Relaxed point defects in Cs2Ga2TeSe3 (P1)

Each is one defect in a periodic cell, named by the atoms that it adds and removes. Nearby atoms may have rearranged, and its site needn't be the most stable one. Unless it was free, the lattice is the bulk crystal's, which may come from another functional.

One interstitial Ga atom (Cs12Ga13Se18Te6, charge +3), loosely relaxed in r2SCAN:
49
Lattice="-10.9915 6.6943 0.2352 4.6347 -4.334 11.3743 0.8315 13.5659 0.0013" pbc="T T T"
Te -7.198 15.33 0.202
Te -0.9 1.831 0.479
Te -4.178 8.544 0.606
Ga -3.666 6.169 1.535
Ga -7.036 13.026 1.502
Ga 0.5 13.04 1.523
Cs -0.193 8.518 1.562
Cs -7.906 8.649 1.677
Cs -3.572 15.324 1.782
Se -5.784 5.243 2.236
Se -9.162 12.217 2.377
Se -1.439 11.966 2.561
Se 1.141 -0.385 3.472
Se -2.424 6.136 3.612
Se -5.774 13.063 3.593
Cs -7.07 16.645 3.987
Cs -0.386 3.036 4.243
Ga -4.545 5.205 4.298
Cs -3.979 9.632 4.276
Ga -7.849 12.191 4.375
Ga 0.02 12.222 4.426
Se -4.284 2.994 5.285
Se 0.512 9.872 5.274
Se -7.604 10.051 5.421
Te -5.826 6.453 6.251
Te 1.774 6.578 6.3
Te -1.213 13.172 6.532
Ga -5.411 4.05 7.091
Ga -0.917 10.693 7.139
Ga 1.93 9.088 7.185
Ga 2.447 4.103 7.257
Cs -1.953 5.878 7.38
Cs 1.727 -0.363 7.489
Cs -5.031 12.888 7.463
Se -2.847 9.441 7.713
Se 0.398 3.059 7.912
Se -6.696 16.338 7.882
Se 0.656 10.14 9.009
Se -4.332 3.777 9.202
Se 3.763 3.968 9.229
Ga -1.709 9.313 9.824
Ga 1.652 2.991 9.998
Ga -6.318 2.809 10.131
Cs -1.986 1.04 10.163
Cs -5.396 7.398 10.153
Cs 2.254 7.176 10.488
Se 1.951 0.808 10.954
Se -1.587 7.288 11.039
Se -5.057 14.251 11.142

One interstitial Ga atom (Cs12Ga13Se18Te6, charge +1), loosely relaxed in r2SCAN:
49
Lattice="-10.9915 6.6943 0.2352 4.6347 -4.334 11.3743 0.8315 13.5659 0.0013" pbc="T T T"
Te -0.786 1.876 0.567
Te -4.114 8.587 0.623
Te -7.648 15.265 0.579
Ga -3.705 6.15 1.538
Ga -7.21 12.782 1.505
Ga 0.461 13.037 1.529
Cs -3.651 15.192 1.698
Cs -7.865 8.294 1.813
Cs -0.309 8.35 1.819
Se -5.774 5.104 2.268
Se -9.235 11.804 2.348
Se -1.582 11.958 2.27
Se -5.862 12.849 3.485
Se 0.929 -0.617 3.58
Se -2.434 6.037 3.6
Ga -0.317 11.955 4.328
Cs -0.421 2.894 4.377
Ga -4.547 5.136 4.353
Cs -3.817 9.673 4.392
Ga -7.917 11.892 4.385
Cs -7.265 16.533 4.429
Se -0.007 9.767 5.307
Se -4.26 2.966 5.372
Se -7.504 9.754 5.416
Te 1.981 6.496 6.157
Te -5.665 6.446 6.33
Te -1.423 13.214 6.366
Cs -5.177 13.591 6.798
Ga 2.527 4.111 7.128
Cs 1.63 -0.453 7.345
Ga -5.261 4.047 7.316
Cs -1.75 6.131 7.337
Ga -0.982 10.799 7.256
Se 0.491 3.077 7.94
Se -3.021 9.622 7.984
Se -6.51 16.649 8.127
Se 3.825 3.99 9.226
Se -3.933 3.887 9.342
Se 0.318 10.675 9.307
Ga -4.475 11.674 9.593
Ga 1.691 3.001 10.023
Cs 2.342 7.489 10.012
Ga -1.701 9.602 10.016
Cs -1.878 0.785 10.074
Ga -6.025 2.978 10.157
Cs -5.353 7.314 10.15
Se 1.971 0.812 10.963
Se -1.492 7.436 10.98
Se -4.852 14.377 11.194

One interstitial Ga atom (Cs12Ga13Se18Te6, charge +2, atomic moments summing to 0.7 μB), relaxed in r2SCAN:
49
Lattice="-10.9915 6.6943 0.2352 4.6347 -4.334 11.3743 0.8315 13.5659 0.0013" pbc="T T T"
Te -0.872 1.853 0.447
Te -7.409 15.37 0.395
Te -4.181 8.577 0.552
Ga -3.67 6.196 1.523
Ga -7.095 13.007 1.536
Ga 0.492 13.058 1.482
Cs -0.204 8.512 1.553
Cs -7.899 8.518 1.702
Cs -3.618 15.265 1.715
Se -5.747 5.208 2.274
Se -1.504 12.01 2.418
Se -9.183 12.078 2.362
Se 1.054 -0.45 3.491
Se -2.395 6.182 3.586
Se -5.815 13.016 3.615
Cs -7.024 16.628 4.134
Cs -0.4 3.03 4.248
Ga -4.477 5.205 4.327
Cs -3.869 9.674 4.283
Ga -7.872 12.043 4.372
Ga -0.121 12.167 4.366
Se 0.281 9.865 5.247
Se -4.149 3.011 5.311
Se -7.554 9.891 5.393
Te 1.789 6.456 6.225
Te -5.727 6.425 6.301
Te -1.327 13.226 6.438
Ga -5.259 4.019 7.184
Ga 2.42 4.014 7.179
Ga 1.884 9.148 7.182
Ga -1.001 10.771 7.167
Cs 1.706 -0.435 7.4
Cs -1.875 5.981 7.422
Cs -5.109 12.884 7.461
Se -2.952 9.56 7.815
Se 0.372 2.965 7.877
Se -6.512 16.392 7.921
Se 0.478 10.36 9.11
Se 3.725 3.931 9.186
Se -4.097 3.832 9.288
Ga -1.766 9.509 9.918
Ga 1.624 2.965 9.961
Ga -6.146 2.874 10.112
Cs -5.347 7.409 10.147
Cs -1.925 0.895 10.153
Cs 2.312 7.249 10.329
Se 1.944 0.797 10.955
Se -1.533 7.42 11.033
Se -4.949 14.296 11.138

Se in place of one Cs atom (Cs11Ga12Se19Te6, charge +1), loosely relaxed in r2SCAN:
48
Lattice="-10.9915 6.6943 0.2352 4.6347 -4.334 11.3743 0.8315 13.5659 0.0013" pbc="T T T"
Te -0.269 1.969 0.637
Te -4.343 8.539 0.663
Se -8.943 9.781 0.697
Te -7.675 15.204 0.698
Ga -7.107 12.803 1.516
Ga -3.721 6.152 1.571
Ga 0.932 12.985 1.612
Cs -0.431 8.56 1.654
Cs -3.684 15.2 1.716
Se -1.32 12.337 2.206
Se -5.707 4.971 2.322
Se -9.22 11.615 2.309
Se -5.804 12.613 3.523
Se -2.391 5.998 3.605
Se 1.199 -0.655 3.708
Ga -0.17 12.075 4.346
Ga -4.468 5.002 4.374
Cs -3.954 9.41 4.386
Ga -7.788 11.593 4.428
Cs -0.402 2.776 4.48
Cs -7.141 16.389 4.528
Se -0.039 9.818 5.194
Se -4.159 2.862 5.468
Se -7.554 9.561 5.602
Te 1.903 6.41 5.882
Te -5.716 6.296 6.316
Te -1.342 13.271 6.374
Ga 2.332 4.11 7.142
Ga -1.001 10.808 7.188
Cs -1.763 6.254 7.306
Ga -5.194 3.976 7.361
Cs -5.122 12.997 7.352
Cs 1.63 -0.573 7.515
Se -3.087 9.79 7.904
Se 0.315 3.066 7.961
Se -6.391 16.446 8.22
Se 3.575 4.274 9.224
Se 0.236 10.615 9.288
Se -3.804 3.875 9.394
Cs -5.455 7.937 9.793
Ga 1.566 3.134 10.035
Ga -1.881 9.691 9.99
Ga -5.797 2.773 10.122
Cs 2.15 7.514 10.089
Cs -1.841 0.832 10.2
Se -1.641 7.451 10.892
Se 2.063 0.947 10.977
Se -4.691 14.249 11.215

Se in place of one Cs atom (Cs11Ga12Se19Te6, charge -1), loosely relaxed in r2SCAN:
48
Lattice="-10.9915 6.6943 0.2352 4.6347 -4.334 11.3743 0.8315 13.5659 0.0013" pbc="T T T"
Te -1.118 1.591 0.277
Te -4.363 8.588 0.509
Te -7.482 15.429 0.638
Se 0.25 3.376 1.414
Ga 0.43 12.834 1.39
Ga -3.859 6.229 1.538
Cs -0.305 8.328 1.651
Ga -6.995 13.081 1.74
Cs -3.615 15.396 1.947
Se -1.598 11.817 2.246
Cs -7.817 8.51 2.329
Se -5.896 5.168 2.352
Se -9.046 12.247 2.668
Se 0.93 -0.707 3.373
Se -2.588 6.311 3.588
Se -5.665 13.092 3.789
Ga -0.27 11.927 4.282
Ga -4.599 5.248 4.397
Cs -3.708 9.766 4.405
Cs -7.209 16.43 4.423
Ga -7.725 12.105 4.654
Se 0.139 9.769 5.284
Se -4.136 3.102 5.386
Se -7.175 9.986 5.65
Te -1.434 13.126 6.305
Te -5.79 6.435 6.42
Te 2.037 6.556 6.436
Cs -1.747 5.808 7.12
Ga -0.925 10.723 7.245
Cs 1.571 -0.623 7.346
Ga -5.294 3.997 7.294
Ga 2.462 4.092 7.255
Cs -5.104 12.756 7.591
Se 0.45 2.89 7.824
Se -6.441 16.312 7.929
Se -2.901 9.526 7.987
Se 0.354 10.699 9.316
Se -4.029 3.916 9.387
Se 3.648 3.96 9.384
Ga -6.036 2.777 9.996
Ga 1.532 2.932 9.981
Cs -1.937 0.772 10.101
Cs 2.168 7.439 10.125
Ga -1.708 9.702 10.092
Cs -5.175 7.543 10.208
Se 1.782 0.775 11.013
Se -4.921 14.185 11.03
Se -1.423 7.591 11.203

Se in place of one Ga atom (Cs12Ga11Se19Te6, charge +3), relaxed in r2SCAN:
48
Lattice="-10.9915 6.6943 0.2352 4.6347 -4.334 11.3743 0.8315 13.5659 0.0013" pbc="T T T"
Te -4.613 9.966 0.359
Te -0.76 1.714 0.499
Te -7.229 15.192 0.821
Ga 0.548 12.839 1.422
Cs 0.115 8.534 1.694
Ga -7.143 12.729 1.682
Se -3.941 6.625 1.794
Cs -7.93 8.215 1.869
Cs -3.479 14.873 2.02
Se -5.671 4.993 2.217
Se -1.501 11.764 2.165
Se -9.221 11.768 2.364
Se -2.407 5.94 3.437
Se 1.025 -0.907 3.458
Se -5.777 12.39 3.605
Cs -0.459 2.605 4.236
Ga -0.261 11.773 4.239
Ga -4.507 4.972 4.411
Ga -7.941 11.648 4.436
Cs -3.756 9.542 4.547
Cs -7.233 16.176 4.648
Se -0.002 9.609 5.303
Se -4.105 2.861 5.371
Se -7.818 9.464 5.489
Te 2.022 6.391 6.137
Te -1.412 13.111 6.197
Te -5.551 6.381 6.288
Cs 1.674 -0.44 7.114
Ga 2.161 3.96 7.064
Cs -1.711 6.431 7.183
Ga -0.924 10.749 7.215
Ga -5.068 3.976 7.326
Cs -5.105 12.931 7.507
Se -0.03 3.189 7.863
Se -6.301 16.567 8.065
Se -2.967 9.764 8.166
Se 3.32 4.145 9.228
Se 0.473 10.755 9.234
Se -3.779 3.907 9.365
Ga 0.909 4.063 9.837
Cs -1.994 0.603 9.936
Cs 2.612 7.871 9.858
Ga -5.849 2.896 10.126
Ga -1.544 9.858 10.065
Cs -5.522 7.207 10.167
Se -1.72 7.356 10.87
Se 2.114 2.402 11.119
Se -4.725 14.257 11.08

Se in place of one Ga atom (Cs12Ga11Se19Te6, charge +1), loosely relaxed in r2SCAN:
48
Lattice="-10.9915 6.6943 0.2352 4.6347 -4.334 11.3743 0.8315 13.5659 0.0013" pbc="T T T"
Te -0.806 1.856 0.5
Te -4.225 8.639 0.504
Te -7.494 15.358 0.67
Ga 0.482 12.994 1.434
Se -3.695 6.165 1.512
Cs -0.18 8.512 1.632
Ga -7.087 12.936 1.618
Cs -7.945 8.414 1.797
Cs -3.655 15.087 1.75
Se -1.568 11.932 2.189
Se -5.839 5.189 2.382
Se -9.165 11.92 2.355
Se 0.964 -0.681 3.473
Se -2.431 6.207 3.748
Se -5.816 12.853 3.681
Cs -0.424 2.878 4.298
Ga -0.3 11.937 4.254
Cs -3.819 9.761 4.446
Ga -7.915 11.901 4.427
Ga -4.522 5.162 4.462
Cs -7.278 16.293 4.535
Se -4.188 2.977 5.346
Se 0.009 9.766 5.256
Se -7.591 9.719 5.408
Te 1.916 6.477 6.182
Te -1.459 13.206 6.243
Te -5.647 6.444 6.399
Ga 2.391 4.071 7.099
Cs 1.608 -0.575 7.205
Ga -0.991 10.798 7.212
Ga -5.2 4.001 7.315
Cs -1.72 6.232 7.53
Cs -5.146 12.981 7.486
Se 0.321 3.013 7.85
Se -3.019 9.732 8.014
Se -6.414 16.513 8.057
Se 3.684 4.016 9.175
Se 0.337 10.736 9.25
Se -3.9 3.918 9.359
Ga 1.616 3.032 9.851
Cs 2.371 7.647 9.941
Cs -1.991 0.686 10.008
Ga -5.989 2.952 10.127
Ga -1.717 9.746 10.051
Cs -5.246 7.509 10.152
Se 1.928 0.814 10.743
Se -1.39 7.557 11.069
Se -4.842 14.335 11.104

Se in place of one Ga atom (Cs12Ga11Se19Te6, charge +2, atomic moments summing to 0.6 μB), loosely relaxed in r2SCAN:
48
Lattice="-10.9915 6.6943 0.2352 4.6347 -4.334 11.3743 0.8315 13.5659 0.0013" pbc="T T T"
Te -0.826 1.833 0.462
Te -4.507 9.146 0.506
Te -7.345 15.139 0.669
Ga 0.466 12.963 1.415
Cs -0.142 8.532 1.482
Se -3.907 6.463 1.554
Ga -6.975 12.736 1.67
Cs -8.062 8.298 1.811
Cs -3.578 15.044 1.932
Se -1.573 11.886 2.161
Se -9.089 11.794 2.338
Se -5.959 5.197 2.402
Se 0.96 -0.764 3.447
Se -2.54 6.2 3.51
Se -5.766 12.712 3.741
Ga -0.303 11.861 4.218
Cs -0.403 2.765 4.285
Ga -4.615 5.17 4.442
Cs -3.811 9.719 4.535
Ga -7.906 11.798 4.452
Cs -7.321 16.211 4.544
Se -0.014 9.673 5.188
Se -4.128 3.032 5.344
Se -7.665 9.626 5.48
Te 1.869 6.451 6.109
Te -1.45 13.123 6.225
Te -5.588 6.471 6.434
Ga 2.301 4.072 7.098
Cs 1.655 -0.448 7.159
Ga -0.912 10.726 7.168
Ga -5.155 4.018 7.332
Cs -1.729 6.174 7.453
Cs -5.153 13.003 7.489
Se 0.223 3.058 7.916
Se -6.383 16.546 8.032
Se -2.9 9.623 8.052
Se 3.565 4.183 9.183
Se 0.467 10.726 9.187
Se -3.866 3.881 9.375
Ga 1.401 3.478 9.936
Cs 2.446 7.732 9.903
Cs -2.036 0.61 9.982
Ga -1.525 9.702 10.006
Ga -5.971 2.928 10.112
Cs -5.152 7.447 10.174
Se 2.023 1.377 11.033
Se -1.273 7.397 11.06
Se -4.835 14.303 11.096

Te in place of one Cs atom (Cs11Ga12Se18Te7, charge +1), loosely relaxed in r2SCAN:
48
Lattice="-10.9915 6.6943 0.2352 4.6347 -4.334 11.3743 0.8315 13.5659 0.0013" pbc="T T T"
Te -8.67 9.741 0.381
Te -0.225 1.918 0.541
Te -4.374 8.574 0.674
Te -7.628 15.209 0.696
Ga -3.759 6.187 1.582
Ga -7.075 12.825 1.572
Ga 0.877 12.98 1.597
Cs -0.437 8.608 1.66
Cs -3.657 15.227 1.799
Se -1.365 12.324 2.233
Se -9.159 11.659 2.292
Se -5.74 5.027 2.377
Se -2.396 6.042 3.599
Se -5.784 12.655 3.582
Se 1.162 -0.648 3.692
Cs -0.364 2.784 4.407
Ga -4.456 5.045 4.397
Cs -4.007 9.405 4.386
Ga -7.818 11.645 4.428
Ga -0.193 12.074 4.355
Cs -7.183 16.399 4.541
Se -0.046 9.818 5.204
Se -4.118 2.883 5.438
Se -7.576 9.607 5.624
Te 1.869 6.444 5.899
Te -5.657 6.296 6.411
Te -1.343 13.272 6.395
Ga 2.269 4.146 7.145
Ga -0.997 10.806 7.194
Ga -5.158 3.93 7.347
Cs -1.748 6.236 7.32
Cs -5.145 12.909 7.336
Cs 1.636 -0.534 7.487
Se 0.268 3.049 7.944
Se -3.066 9.749 7.911
Se -6.338 16.38 8.17
Se 3.47 4.358 9.246
Se 0.244 10.594 9.292
Se -3.719 3.638 9.356
Cs -5.577 8.161 9.807
Ga 1.491 3.149 10.033
Ga -1.87 9.673 9.998
Ga -5.804 2.662 10.113
Cs 2.213 7.595 10.099
Cs -1.845 0.647 10.267
Se -1.565 7.434 10.949
Se 1.988 0.96 10.975
Se -4.738 14.156 11.234

Te in place of one Cs atom (Cs11Ga12Se18Te7, charge -1), loosely relaxed in r2SCAN:
48
Lattice="-10.9915 6.6943 0.2352 4.6347 -4.334 11.3743 0.8315 13.5659 0.0013" pbc="T T T"
Te -4.37 8.641 0.514
Te -0.688 1.718 0.586
Te -7.399 15.42 0.698
Ga 0.58 12.822 1.404
Ga -3.994 6.252 1.477
Cs -0.25 8.187 1.635
Ga -6.879 13.008 1.653
Cs -3.375 15.315 1.887
Cs -8.032 8.406 2.136
Se -1.48 11.748 2.131
Se -5.977 5.157 2.324
Se -8.914 11.983 2.408
Te -1.324 4.169 3.187
Se 1.055 -0.965 3.427
Se -2.701 6.259 3.622
Se -5.627 12.981 3.752
Ga -0.245 11.797 4.217
Ga -4.823 5.207 4.438
Cs -3.746 9.859 4.394
Ga -7.73 11.969 4.501
Cs -7.262 16.229 4.57
Se -0.004 9.637 5.267
Se -4.347 3.085 5.399
Se -7.27 9.837 5.526
Te -1.451 13.121 6.139
Te 2.06 6.477 6.283
Te -5.751 6.535 6.497
Cs -1.68 5.716 7.058
Cs 1.552 -0.552 7.179
Ga 2.482 4.031 7.169
Ga -1.004 10.745 7.185
Ga -5.335 4.072 7.363
Cs -5.103 12.914 7.533
Se 0.46 2.886 7.843
Se -3 9.65 8.014
Se -6.504 16.525 8.134
Se 0.338 10.807 9.211
Se -3.932 3.922 9.348
Se 3.677 3.958 9.305
Cs -1.934 0.732 9.981
Ga 1.563 2.982 9.981
Cs 2.327 7.615 9.988
Ga -5.972 2.886 10.144
Ga -1.692 9.785 10.053
Cs -5.198 7.423 10.281
Se -4.783 14.227 11.009
Se 1.844 0.841 11.081
Se -1.269 7.646 11.057

Te in place of one Cs atom (Cs11Ga12Se18Te7, charge -3), relaxed in r2SCAN:
48
Lattice="-10.9915 6.6943 0.2352 4.6347 -4.334 11.3743 0.8315 13.5659 0.0013" pbc="T T T"
Te -4.463 8.616 0.444
Te -0.366 1.804 0.74
Te -7.571 15.472 0.741
Ga 0.654 12.811 1.291
Ga -3.912 6.299 1.519
Ga -7.011 13.058 1.62
Cs -0.274 8.266 1.707
Se -1.479 11.85 2.046
Se -5.914 5.095 2.196
Cs -2.957 15.363 2.16
Se -8.958 11.874 2.471
Cs -8.058 8.309 2.769
Se 1.976 12.157 3.196
Se -2.776 6.432 3.627
Se -5.66 13.016 3.659
Te -0.546 2.305 4.144
Ga -0.209 11.806 4.144
Ga -4.797 5.295 4.328
Cs -3.683 9.889 4.309
Ga -7.71 11.986 4.522
Cs -7.297 16.087 4.573
Se -4.552 3.107 5.311
Se -0.131 9.689 5.306
Se -6.966 10.042 5.719
Te -1.295 13.378 5.954
Te 2.001 6.477 6.286
Te -5.832 6.605 6.362
Cs -1.572 4.96 6.541
Cs 1.473 -0.568 6.88
Ga -1.222 10.978 7.132
Ga 2.591 4.095 7.268
Ga -5.453 4.161 7.273
Cs -5.041 13.125 7.376
Se 0.712 2.722 7.886
Se -3.232 9.891 8.062
Se -6.621 16.642 8.061
Se -3.965 3.981 9.157
Se 0.159 10.991 9.21
Se 3.739 4.194 9.42
Cs 2.202 7.768 9.94
Cs -1.916 0.887 9.989
Ga 1.701 3.025 10.049
Ga -1.846 9.94 10.034
Ga -6.031 3.023 10.099
Cs -5.134 7.424 10.211
Se -4.865 14.271 10.805
Se -1.417 7.76 10.997
Se 2.078 0.922 11.184

Te in place of one Cs atom (Cs11Ga12Se18Te7, charge +2, atomic moments summing to 0.6 μB), loosely relaxed in r2SCAN:
48
Lattice="-10.9915 6.6943 0.2352 4.6347 -4.334 11.3743 0.8315 13.5659 0.0013" pbc="T T T"
Te -8.481 9.668 0.409
Te -0.097 1.956 0.546
Te -4.468 8.574 0.666
Te -7.64 15.202 0.709
Ga -3.79 6.169 1.593
Ga -7.074 12.836 1.592
Ga 0.915 12.931 1.584
Cs -0.45 8.638 1.666
Cs -3.649 15.246 1.833
Se -1.336 12.357 2.202
Se -9.103 11.566 2.267
Se -5.781 5.057 2.394
Se -2.408 6.065 3.577
Se -5.76 12.64 3.574
Se 1.179 -0.646 3.678
Cs -0.377 2.776 4.403
Ga -4.468 5.074 4.406
Cs -4.007 9.408 4.406
Ga -0.188 12.092 4.35
Ga -7.777 11.634 4.45
Cs -7.192 16.392 4.559
Se -0.059 9.832 5.192
Se -4.114 2.917 5.452
Se -7.577 9.595 5.647
Te 1.874 6.434 5.885
Te -5.656 6.328 6.424
Te -1.35 13.267 6.391
Ga 2.25 4.136 7.152
Ga -1.022 10.798 7.186
Ga -5.166 3.967 7.342
Cs -1.741 6.259 7.269
Cs -5.148 12.91 7.349
Cs 1.636 -0.531 7.473
Se 0.23 3.052 7.936
Se -3.104 9.749 7.9
Se -6.316 16.402 8.187
Se 3.421 4.328 9.287
Se 0.202 10.566 9.301
Se -3.682 3.699 9.361
Cs -5.579 8.092 9.865
Ga 1.433 3.117 10.018
Cs 2.253 7.629 10.02
Ga -1.929 9.689 9.982
Ga -5.771 2.698 10.117
Cs -1.858 0.602 10.25
Se -1.609 7.411 10.945
Se 1.933 0.948 10.986
Se -4.716 14.165 11.199

Te in place of one Cs atom (Cs11Ga12Se18Te7, charge -2, atomic moments summing to 0.6 μB), relaxed in r2SCAN:
48
Lattice="-10.9915 6.6943 0.2352 4.6347 -4.334 11.3743 0.8315 13.5659 0.0013" pbc="T T T"
Te -4.431 8.636 0.446
Te -0.469 1.735 0.687
Te -7.56 15.497 0.767
Ga 0.645 12.767 1.285
Ga -3.899 6.305 1.525
Ga -7.017 13.063 1.605
Cs -0.294 8.221 1.691
Se -1.463 11.764 2.014
Cs -3.159 15.316 2.059
Se -5.914 5.128 2.215
Se -8.972 11.883 2.448
Cs -8.06 8.25 2.706
Se 1.969 12.143 3.198
Se -2.744 6.396 3.628
Se -5.664 12.987 3.635
Ga -0.219 11.749 4.108
Te -0.637 2.155 4.233
Ga -4.783 5.296 4.338
Cs -3.69 9.862 4.325
Ga -7.717 11.983 4.502
Cs -7.273 16.08 4.613
Se -4.558 3.111 5.343
Se -0.106 9.688 5.365
Se -7.017 10.005 5.67
Te -1.309 13.336 5.899
Te 1.997 6.462 6.278
Te -5.815 6.626 6.363
Cs -1.6 5.002 6.594
Cs 1.487 -0.587 6.906
Ga -1.107 10.974 7.185
Ga 2.608 4.084 7.26
Ga -5.453 4.198 7.291
Cs -5.073 13.196 7.346
Se 0.722 2.723 7.903
Se -3.186 10.066 8.054
Se -6.611 16.69 8.137
Se -3.964 4.035 9.189
Se 0.212 11.039 9.246
Se 3.768 4.185 9.399
Cs 2.187 7.708 9.948
Cs -1.907 0.93 10.024
Ga -5.974 3.012 10.095
Ga 1.725 3.035 10.058
Cs -5.126 7.51 10.136
Ga -1.83 10.013 10.057
Se -4.821 14.283 10.801
Se -1.437 7.806 10.958
Se 2.09 0.93 11.185

Te in place of one Cs atom (Cs11Ga12Se18Te7, charge -4, atomic moments summing to 0.5 μB), relaxed in r2SCAN:
48
Lattice="-10.9915 6.6943 0.2352 4.6347 -4.334 11.3743 0.8315 13.5659 0.0013" pbc="T T T"
Te -4.452 8.649 0.446
Te -0.352 1.789 0.74
Te -7.556 15.471 0.75
Ga 0.673 12.799 1.288
Ga -3.912 6.303 1.525
Ga -7.006 13.039 1.616
Cs -0.276 8.259 1.698
Se -1.459 11.835 2.029
Se -5.922 5.076 2.105
Cs -2.987 15.345 2.183
Se -8.963 11.866 2.431
Cs -8.015 8.244 2.811
Se 1.989 12.114 3.193
Se -2.749 6.475 3.612
Se -5.614 12.976 3.617
Te -0.479 2.275 4.131
Ga -0.209 11.797 4.146
Ga -4.829 5.297 4.319
Cs -3.684 9.878 4.345
Ga -7.716 11.992 4.529
Cs -7.28 16.043 4.579
Se -4.602 3.048 5.339
Se -0.126 9.691 5.334
Se -6.962 10.03 5.747
Te -1.269 13.388 5.954
Te 1.939 6.514 6.316
Te -5.845 6.661 6.425
Cs -1.61 4.907 6.472
Cs 1.475 -0.572 6.882
Ga -1.234 10.997 7.147
Ga 2.592 4.132 7.274
Ga -5.481 4.192 7.258
Cs -5.07 13.143 7.349
Se 0.719 2.728 7.909
Se -3.259 9.924 8.09
Se -6.648 16.655 8.085
Se -3.964 4 9.14
Se 0.163 11.003 9.217
Se 3.743 4.224 9.441
Cs -1.943 0.912 9.968
Cs 2.192 7.74 9.96
Ga -1.844 9.952 10.039
Ga -6.02 3.037 10.087
Ga 1.713 3.045 10.064
Cs -5.13 7.428 10.189
Se -4.864 14.272 10.791
Se -1.418 7.764 10.971
Se 2.107 0.942 11.182

Te in place of one Ga atom (Cs12Ga11Se18Te7, charge +3), loosely relaxed in r2SCAN:
48
Lattice="-10.9915 6.6943 0.2352 4.6347 -4.334 11.3743 0.8315 13.5659 0.0013" pbc="T T T"
Te -4.632 9.578 0.418
Te -0.823 1.823 0.483
Te -7.211 15.126 0.678
Cs 0.046 8.595 1.449
Ga 0.481 12.94 1.394
Ga -6.995 12.71 1.689
Te -3.929 6.679 1.772
Cs -8.072 8.305 1.825
Cs -3.5 14.975 2.01
Se -1.55 11.834 2.121
Se -9.114 11.815 2.337
Se -5.84 5.162 2.406
Se 0.989 -0.831 3.41
Se -2.364 5.967 3.619
Se -5.767 12.638 3.722
Ga -0.28 11.809 4.174
Cs -0.409 2.67 4.298
Ga -4.505 5.056 4.548
Ga -7.933 11.774 4.462
Cs -3.774 9.748 4.595
Cs -7.304 16.152 4.603
Se -0.009 9.613 5.137
Se -4.154 2.907 5.413
Se -7.688 9.613 5.515
Te 1.866 6.446 6.109
Te -1.458 13.064 6.169
Te -5.536 6.455 6.413
Cs 1.681 -0.391 7.042
Ga 2.274 4.081 7.115
Ga -0.854 10.689 7.11
Ga -5.156 3.999 7.372
Cs -1.731 6.206 7.386
Cs -5.18 12.993 7.519
Se 0.141 3.108 7.883
Se -2.845 9.613 8.078
Se -6.398 16.583 8.064
Se 0.566 10.731 9.113
Se 3.458 4.187 9.252
Se -3.857 3.895 9.399
Cs -2.067 0.615 9.88
Ga 1.219 3.668 9.908
Cs 2.499 7.755 9.861
Ga -1.436 9.84 9.955
Ga -5.962 2.933 10.13
Cs -5.29 7.391 10.173
Se 1.607 1.462 11.018
Se -1.379 7.343 10.996
Se -4.81 14.294 11.077

Te in place of one Ga atom (Cs12Ga11Se18Te7, charge +1), loosely relaxed in r2SCAN:
48
Lattice="-10.9915 6.6943 0.2352 4.6347 -4.334 11.3743 0.8315 13.5659 0.0013" pbc="T T T"
Te -0.829 1.855 0.523
Te -4.119 8.479 0.517
Te -7.432 15.378 0.684
Ga 0.453 12.988 1.433
Te -3.443 5.956 1.535
Ga -7.069 12.945 1.611
Cs -0.085 8.599 1.656
Cs -7.948 8.427 1.802
Cs -3.651 15.039 1.787
Se -1.596 11.92 2.187
Se -9.166 11.944 2.316
Se -5.765 5.186 2.444
Se 0.949 -0.71 3.453
Se -5.814 12.827 3.682
Se -2.386 6.337 4.04
Ga -0.322 11.933 4.25
Cs -0.463 2.912 4.295
Ga -7.937 11.911 4.401
Cs -3.853 9.755 4.497
Ga -4.48 5.219 4.582
Cs -7.24 16.288 4.552
Se -0.003 9.768 5.256
Se -4.185 3.007 5.414
Se -7.66 9.721 5.371
Te 1.909 6.523 6.14
Te -1.488 13.207 6.227
Te -5.706 6.47 6.467
Cs 1.56 -0.575 7.055
Ga 2.342 4.116 7.051
Ga -0.998 10.804 7.209
Ga -5.227 4.024 7.367
Cs -5.162 12.996 7.488
Cs -1.724 6.265 7.6
Se 0.252 3.098 7.796
Se -3.022 9.754 8.042
Se -6.444 16.529 8.079
Se 3.659 4.024 9.108
Se 0.355 10.74 9.228
Se -3.925 3.928 9.407
Ga 1.632 2.929 9.726
Cs 2.361 7.642 9.918
Cs -1.994 0.665 9.987
Ga -6.017 2.953 10.145
Cs -5.281 7.538 10.141
Ga -1.685 9.752 10.055
Se 1.897 0.659 10.388
Se -1.352 7.568 11.082
Se -4.879 14.325 11.1

Te in place of one Ga atom (Cs12Ga11Se18Te7, charge +2, atomic moments summing to 0.6 μB), relaxed in r2SCAN:
48
Lattice="-10.9915 6.6943 0.2352 4.6347 -4.334 11.3743 0.8315 13.5659 0.0013" pbc="T T T"
Te -4.46 9.127 0.41
Te -0.806 1.82 0.497
Te -7.321 15.283 0.732
Ga 0.478 12.939 1.416
Cs -0.045 8.566 1.538
Te -3.804 6.462 1.574
Ga -7.009 12.835 1.653
Cs -8.041 8.342 1.833
Cs -3.563 14.975 1.918
Se -1.559 11.849 2.154
Se -9.115 11.859 2.315
Se -5.856 5.136 2.398
Se 0.979 -0.8 3.437
Se -2.371 6.073 3.728
Se -5.78 12.714 3.715
Ga -0.299 11.863 4.22
Cs -0.42 2.764 4.29
Ga -7.923 11.819 4.425
Ga -4.516 5.107 4.513
Cs -3.797 9.741 4.537
Cs -7.307 16.186 4.6
Se -0.029 9.695 5.235
Se -4.179 2.937 5.377
Se -7.672 9.64 5.438
Te 1.876 6.456 6.115
Te -1.458 13.173 6.185
Te -5.582 6.446 6.423
Cs 1.633 -0.468 7.098
Ga 2.318 4.077 7.08
Ga -0.949 10.792 7.184
Ga -5.164 3.993 7.355
Cs -1.705 6.281 7.518
Cs -5.162 13.003 7.486
Se 0.214 3.075 7.851
Se -2.975 9.767 8.076
Se -6.401 16.554 8.067
Se 3.579 4.099 9.18
Se 0.428 10.771 9.195
Se -3.865 3.886 9.387
Cs -2.067 0.601 9.93
Ga 1.422 3.36 9.866
Cs 2.424 7.728 9.891
Ga -1.59 9.794 10.033
Ga -5.967 2.926 10.133
Cs -5.202 7.459 10.15
Se 1.793 1.096 10.826
Se -1.333 7.529 11.034
Se -4.836 14.291 11.085
